Relaxed structures: P42/mnm RuO2(100) on Fm-3m Co2FeAl(110)

3 cells of RuO2(100) on 2 of Co2FeAl(110), with [01-1] along [001]; the film is strained by +4.8% and +3.1% in the plane and −5.2% along its normal. The learned potential PET-MAD placed the film on the substrate, for up to three pairs of terminations. DFT then relaxed up to 6 Å on each side of the interface, with the rest of the substrate held and the rest of the film rigid, and the same atoms of each slab alone.

The strained slab of P42/mnm RuO2(100) alone (36 O and 18 Ru atoms), relaxed in r2SCAN+rVV10:
54
Lattice="0 5.6437 0 -7.9814 0 0 0 0 25.6" pbc="T T F"
O -5.895 0.554 6.617
O -0.574 2.436 6.617
O -3.234 4.317 6.617
Ru -4.247 0.064 7.502
Ru -6.907 1.945 7.502
Ru -1.587 3.826 7.502
O -5.013 1.804 8.331
O -7.674 3.684 8.331
O -2.353 5.566 8.331
O -7.711 0.81 8.777
O -2.389 2.691 8.777
O -5.05 4.572 8.777
Ru -1.537 1.076 9.624
Ru -4.197 2.958 9.624
Ru -6.857 4.839 9.624
O -3.354 1.325 10.478
O -6.014 3.206 10.478
O -0.693 5.088 10.478
O -6.017 0.383 10.894
O -0.696 2.264 10.894
O -3.357 4.146 10.894
Ru -4.202 0.127 11.748
Ru -6.863 2.008 11.748
Ru -1.542 3.889 11.748
O -5.043 1.762 12.586
O -7.703 3.643 12.586
O -2.382 5.524 12.586
O -7.706 0.821 13.01
O -2.385 2.703 13.01
O -5.045 4.584 13.01
Ru -1.539 1.063 13.858
Ru -4.199 2.944 13.858
Ru -6.86 4.826 13.858
O -3.357 1.317 14.703
O -6.017 3.198 14.703
O -0.696 5.08 14.703
O -6.017 0.379 15.133
O -0.696 2.261 15.133
O -3.357 4.142 15.133
Ru -4.202 0.125 15.976
Ru -6.862 2.006 15.976
Ru -1.541 3.887 15.976
O -5.056 1.739 16.84
O -7.716 3.62 16.84
O -2.395 5.502 16.84
O -7.682 0.842 17.272
O -2.361 2.723 17.272
O -5.021 4.605 17.272
Ru -1.591 0.992 18.106
Ru -4.252 2.873 18.106
Ru -6.912 4.755 18.106
O -3.237 1.49 18.998
O -5.897 3.371 18.998
O -0.576 5.252 18.998
